Relaxed point defects in Sr2GePt (Amm2)

Each is one defect in a periodic cell, named by the atoms that it adds and removes. Nearby atoms may have rearranged, and its site needn't be the most stable one. Unless it was free, the lattice is the bulk crystal's, which may come from another functional.

One Sr vacancy (Ge12Pt12Sr23), relaxed in r2SCAN+rVV10:
47
Lattice="0 0 10.4865 -9.0296 -7.1205 5.2432 18.0591 0 -20.9729" pbc="T T T"
Ge 13.491 -2.392 -15.116
Sr 15.888 0 -14.307
Sr 11.122 -4.876 -14.058
Sr 13.588 -2.351 -11.915
Sr 9.03 -2.308 -11.925
Pt 15.766 0 -11.122
Pt 6.699 -4.596 -10.924
Pt 11.361 -4.596 -10.924
Pt 11.309 0 -10.903
Ge 9.03 -5.08 -10.509
Ge 9.03 0 -9.883
Ge 13.613 0 -9.849
Sr 6.657 -2.312 -8.878
Sr 11.403 -2.312 -8.878
Sr 9.03 -4.618 -6.903
Sr 4.558 -4.769 -6.672
Sr 9.03 0 -6.676
Sr 13.532 0 -6.659
Pt 6.784 -2.389 -5.706
Pt 11.275 -2.389 -5.706
Ge 9.03 -2.414 -4.679
Ge 4.568 -2.392 -4.63
Sr 6.937 -4.876 -3.572
Sr 2.373 -4.808 -3.635
Sr 6.757 0 -3.62
Sr 11.302 0 -3.62
Sr 0 -2.502 -1.66
Sr 4.471 -2.351 -1.429
Pt 2.293 0 -0.636
Pt -2.246 -4.731 -0.463
Pt 2.246 -4.731 -0.463
Pt 6.75 0 -0.416
Ge 0 0 0.122
Ge 0 -4.706 0.564
Ge 4.462 -4.728 0.614
Ge 4.446 0 0.637
Sr -2.093 -2.244 1.672
Sr 2.093 -2.244 1.672
Sr -4.558 -4.769 3.814
Sr 0 -4.812 3.804
Sr 4.527 0 3.827
Pt -2.331 -2.525 4.806
Pt 2.331 -2.525 4.806
Ge 0 -2.041 5.221
Sr 2.172 0 6.666
Sr -2.373 -4.808 6.852
Ge -4.462 -4.728 11.1

One Pt vacancy (Ge12Pt11Sr24), relaxed in r2SCAN+rVV10:
47
Lattice="0 0 10.4865 -9.0296 -7.1205 5.2432 18.0591 0 -20.9729" pbc="T T T"
Sr 18.043 0 -17.224
Ge 13.533 -2.357 -15.188
Sr 11.287 -4.873 -14.242
Sr 15.773 0 -14.156
Sr 9.077 -2.406 -11.969
Sr 13.497 -2.406 -11.969
Pt 11.287 -4.771 -10.998
Pt 6.769 -4.748 -10.967
Pt 11.287 0 -10.98
Pt 15.813 0 -10.988
Ge 9.02 0 -9.978
Ge 13.554 0 -9.978
Ge 9.034 -4.763 -9.934
Sr 6.767 -2.354 -8.902
Sr 11.287 -2.416 -8.89
Sr 4.468 -4.714 -6.725
Sr 8.879 -4.698 -6.717
Sr 9.047 0 -6.736
Sr 13.527 0 -6.736
Pt 6.775 -2.373 -5.723
Pt 11.287 -2.431 -5.74
Ge 4.51 -2.358 -4.691
Ge 9.041 -2.357 -4.701
Sr 6.777 -4.767 -3.659
Sr 6.801 0 -3.67
Sr 11.287 0 -3.658
Sr 2.257 -4.704 -3.647
Sr -0.151 -2.423 -1.474
Sr 4.665 -2.423 -1.474
Pt -2.254 -4.748 -0.48
Pt 2.257 -4.689 -0.497
Pt 6.761 0 -0.501
Ge 0.012 -4.763 0.542
Ge 4.503 -4.763 0.542
Ge 0.018 0 0.526
Ge 4.496 0 0.526
Sr 2.257 -2.247 1.488
Sr -2.252 -2.354 1.585
Sr 4.531 0 3.749
Sr -4.364 -4.698 3.77
Sr 0.047 -4.714 3.761
Pt 2.257 -2.349 4.732
Pt -2.261 -2.373 4.763
Ge 0.004 -2.358 5.795
Sr -2.263 -4.767 6.828
Sr 2.257 0 6.78
Ge -4.519 -4.763 11.039

One Ge vacancy (Ge11Pt12Sr24), relaxed in r2SCAN+rVV10:
47
Lattice="0 0 10.4865 -9.0296 -7.1205 5.2432 18.0591 0 -20.9729" pbc="T T T"
Sr 18.053 -0.001 -17.18
Ge 13.524 -2.368 -15.212
Sr 15.728 -0.001 -14.256
Sr 11.257 -4.89 -14.149
Sr 8.98 -2.411 -11.984
Sr 13.369 -2.428 -11.987
Pt 6.759 -4.764 -10.999
Pt 11.281 -4.737 -10.982
Pt 11.326 -0.001 -11.009
Ge 9.062 -0.001 -9.992
Ge 13.597 -0.001 -10.003
Ge 9.014 -4.741 -9.924
Sr 6.79 -2.437 -8.876
Sr 11.262 -2.38 -8.9
Sr 13.468 -0.001 -6.766
Sr 9.168 -4.858 -6.7
Sr 4.34 -4.694 -6.744
Sr 8.995 -0.001 -6.733
Pt 6.761 -2.462 -5.73
Pt 11.262 -2.414 -5.736
Ge 4.519 -2.378 -4.709
Ge 9.012 -2.426 -4.725
Sr 6.802 -4.963 -3.735
Sr 2.233 -4.742 -3.657
Sr 6.775 -0.001 -3.662
Sr 11.256 -0.001 -3.686
Sr 4.546 -2.358 -1.486
Sr 0.138 -2.264 -1.457
Pt 2.398 -0.001 -0.663
Pt -2.268 -4.66 -0.487
Pt 2.233 -4.708 -0.492
Pt 6.785 -0.001 -0.479
Ge 4.495 -4.754 0.518
Ge -0.018 -4.696 0.518
Ge 4.569 -0.001 0.602
Pt 0.074 -0.001 0.759
Sr -2.228 -2.159 1.508
Sr 2.228 -2.232 1.581
Sr -0.049 -4.711 3.746
Sr -4.484 -4.764 3.757
Sr 4.593 -0.001 3.77
Pt -2.27 -2.358 4.731
Pt 2.252 -2.385 4.747
Ge -0.016 -2.381 5.805
Sr 2.295 -0.001 6.737
Sr -2.239 -4.685 6.854
Ge -4.511 -4.744 11.021
